Relaxed structures from a DFT study of these cases:
- Mn in place of one Ir atom in the top plane of the Ir(100) surface
- Mn in place of one Ir atom 1.8 Å below the Ir(100) surface
- Mn in place of one Ir atom 3.8 Å below the Ir(100) surface

They can include metastable forms, forms that only their symmetry keeps from distorting, and reference structures, such as a clean host or a free molecule. Many lattices were held, and may come from another functional. Learned potentials proposed many of the starting structures, and made any amorphous part.

A slab (47 Ir and 1 Mn atoms, net moment 3 μB), relaxed in rev-vdW-DF2 with the first 16 atoms held:
48
Lattice="7.7231 0 0 0 7.7231 0 0 0 23.2" pbc="T T F"
Ir 1.931 0 5.5
Ir 5.792 0 5.5
Ir 0 1.931 5.5
Ir 3.862 1.931 5.5
Ir 1.931 3.862 5.5
Ir 5.792 3.862 5.5
Ir 0 5.792 5.5
Ir 3.862 5.792 5.5
Ir 0 0 7.431
Ir 3.862 0 7.431
Ir 1.931 1.931 7.431
Ir 5.792 1.931 7.431
Ir 0 3.862 7.431
Ir 3.862 3.862 7.431
Ir 1.931 5.792 7.431
Ir 5.792 5.792 7.431
Ir 3.865 1.931 9.359
Ir 7.719 1.931 9.359
Ir 1.931 3.865 9.36
Ir 5.792 3.864 9.351
Ir 3.864 5.792 9.351
Ir 7.721 5.792 9.351
Ir 1.931 7.719 9.359
Ir 5.792 7.721 9.351
Ir 0.001 0.001 11.288
Ir 3.86 0.001 11.289
Ir 1.931 1.931 11.294
Ir 5.792 1.931 11.274
Ir 0.001 3.86 11.29
Ir 3.86 3.861 11.289
Ir 1.931 5.792 11.274
Ir 5.792 5.792 11.293
Ir 5.792 0.009 13.216
Ir 5.792 3.851 13.216
Ir 0.009 5.792 13.216
Ir 3.852 5.792 13.216
Ir 1.93 0.019 13.253
Ir 0.019 1.93 13.253
Ir 3.842 1.93 13.253
Ir 1.931 3.842 13.253
Ir 5.792 1.93 15.049
Ir 1.93 5.791 15.049
Ir 3.881 3.881 15.051
Ir 7.703 3.881 15.051
Ir 5.792 5.792 15.053
Ir 3.881 7.702 15.052
Ir 7.702 7.702 15.052
Mn 1.931 1.93 15.15

A slab (47 Ir and 1 Mn atoms, net moment 1.7 μB), relaxed in rev-vdW-DF2 with the first 16 atoms held:
48
Lattice="7.7231 0 0 0 7.7231 0 0 0 23.2" pbc="T T F"
Ir 1.931 0 5.5
Ir 5.792 0 5.5
Ir 0 1.931 5.5
Ir 3.862 1.931 5.5
Ir 1.931 3.862 5.5
Ir 5.792 3.862 5.5
Ir 0 5.792 5.5
Ir 3.862 5.792 5.5
Ir 0 0 7.431
Ir 3.862 0 7.431
Ir 1.931 1.931 7.431
Ir 5.792 1.931 7.431
Ir 0 3.862 7.431
Ir 3.862 3.862 7.431
Ir 1.931 5.792 7.431
Ir 5.792 5.792 7.431
Ir 1.93 0 9.349
Ir 5.792 3.861 9.349
Ir 5.792 0 9.351
Ir 0.001 1.932 9.353
Ir 3.861 1.931 9.353
Ir 1.931 3.861 9.36
Ir 0.001 5.792 9.353
Ir 3.86 5.792 9.353
Ir 3.862 0 11.278
Ir 7.722 0 11.279
Ir 1.931 1.945 11.299
Ir 5.792 1.93 11.278
Ir 0.014 3.861 11.299
Ir 3.848 3.861 11.299
Ir 1.931 5.778 11.299
Ir 5.792 5.793 11.278
Ir 1.931 0 13.229
Ir 5.793 0 13.225
Ir 0.003 1.933 13.214
Ir 3.859 1.933 13.214
Mn 1.931 3.861 13.232
Ir 5.793 3.861 13.229
Ir 0.003 5.79 13.214
Ir 3.859 5.789 13.214
Ir 0 0 15.047
Ir 3.862 0 15.047
Ir 5.793 1.93 15.047
Ir 1.931 1.976 15.012
Ir 0.046 3.861 15.012
Ir 3.816 3.861 15.012
Ir 1.931 5.747 15.012
Ir 5.793 5.792 15.047

A slab (47 Ir and 1 Mn atoms, net moment 1.6 μB), relaxed in rev-vdW-DF2 with the first 16 atoms held:
48
Lattice="7.7231 0 0 0 7.7231 0 0 0 23.2" pbc="T T F"
Ir 1.931 0 5.5
Ir 5.792 0 5.5
Ir 0 1.931 5.5
Ir 3.862 1.931 5.5
Ir 1.931 3.862 5.5
Ir 5.792 3.862 5.5
Ir 0 5.792 5.5
Ir 3.862 5.792 5.5
Ir 0 0 7.431
Ir 3.862 0 7.431
Ir 1.931 1.931 7.431
Ir 5.792 1.931 7.431
Ir 0 3.862 7.431
Ir 3.862 3.862 7.431
Ir 1.931 5.792 7.431
Ir 5.792 5.792 7.431
Ir 1.933 0 9.349
Ir 5.79 0 9.349
Ir 0 1.933 9.349
Ir 0 5.79 9.349
Ir 3.862 1.944 9.366
Ir 1.945 3.861 9.366
Ir 5.779 3.862 9.366
Ir 3.862 5.778 9.366
Ir 0 0 11.278
Ir 3.861 0 11.28
Ir 1.939 1.939 11.276
Ir 5.784 1.939 11.276
Ir 0 3.861 11.28
Mn 3.862 3.862 11.265
Ir 1.939 5.784 11.276
Ir 5.784 5.784 11.276
Ir 1.932 0 13.223
Ir 5.791 0 13.223
Ir 0 1.932 13.223
Ir 3.861 1.952 13.204
Ir 1.952 3.861 13.203
Ir 5.771 3.861 13.204
Ir 0 5.791 13.223
Ir 3.861 5.771 13.204
Ir 0 0 15.043
Ir 3.861 -0.001 15.04
Ir 1.932 1.932 15.045
Ir 5.791 1.932 15.045
Ir 0 3.861 15.04
Ir 3.861 3.861 15.043
Ir 1.932 5.791 15.045
Ir 5.791 5.79 15.045
